Relaxed structures: ZrNbTe4

Sheets with different numbers of (100) layers were taken from layered ZrNbTe4, stacked as in the bulk. Indices refer to the conventional cell of the ordered crystal (C2/m). On the hexagonal axes of the simpler crystal in which Zr and Nb aren't told apart, (100) is of the type {0001}. Each sheet stands free in vacuum, and its atoms and in-plane lattice relaxed.

ZrNbTe4 (C2/m), relaxed in rVV10:
{"group": "C2/m", "cell": {"a": 15.187, "b": 3.865, "c": 6.701, "beta": 116.14}, "sites": [["Nb", "2d", 0, 0.5, 0.5], ["Te", "4i", 0.1335, 0, 0.7941], ["Te", "4i", 0.1353, 0.5, 0.3076], ["Zr", "2a", 0, 0, 0]]}

A sheet of ZrNbTe4 (C2/m), 1 layer, relaxed in r2SCAN+D3(BJ):
6
Lattice="6.6233 0 0 0 3.8241 0 0 0 16.6893" pbc="T T F"
Te 5.48 1.912 6.52
Te 2.257 0 6.556
Zr 0 0 8.345
Nb 3.312 1.912 8.345
Te 4.367 0 10.133
Te 1.144 1.912 10.169

A sheet of ZrNbTe4 (C2/m), 1 layer, relaxed in rVV10:
6
Lattice="6.6789 0 0 0 3.86 0 0 0 16.6893" pbc="T T F"
Te 2.274 0 6.524
Te 5.53 1.93 6.489
Zr 0 0 8.345
Nb 3.339 1.93 8.345
Te 4.405 0 10.165
Te 1.149 1.93 10.2

A sheet of ZrNbTe4 (C2/m), 2 layers, relaxed in r2SCAN+D3(BJ):
12
Lattice="6.6173 0 0 0 3.819 0 0 0 23.5055" pbc="T T F"
Te 5.468 1.909 6.531
Te 2.261 0 6.574
Zr 0.001 0 8.354
Nb 3.306 1.909 8.38
Te 4.376 0 10.154
Te 1.139 1.909 10.174
Te 2.175 0 13.331
Te 5.555 1.909 13.352
Nb 0.007 0 15.125
Zr 3.313 1.909 15.152
Te 1.053 1.909 16.932
Te 4.463 0 16.974

A sheet of ZrNbTe4 (C2/m), 2 layers, relaxed in rVV10:
12
Lattice="6.6841 0 0 0 3.8608 0 0 0 23.5055" pbc="T T F"
Te 2.284 0 6.517
Te 5.527 1.93 6.474
Zr 0.002 0 8.325
Nb 3.341 1.93 8.356
Te 4.425 0 10.161
Te 1.147 1.93 10.178
Te 2.201 0 13.327
Te 5.606 1.93 13.345
Nb 0.006 0 15.15
Zr 3.345 1.93 15.181
Te 4.504 0 17.032
Te 1.063 1.93 16.989
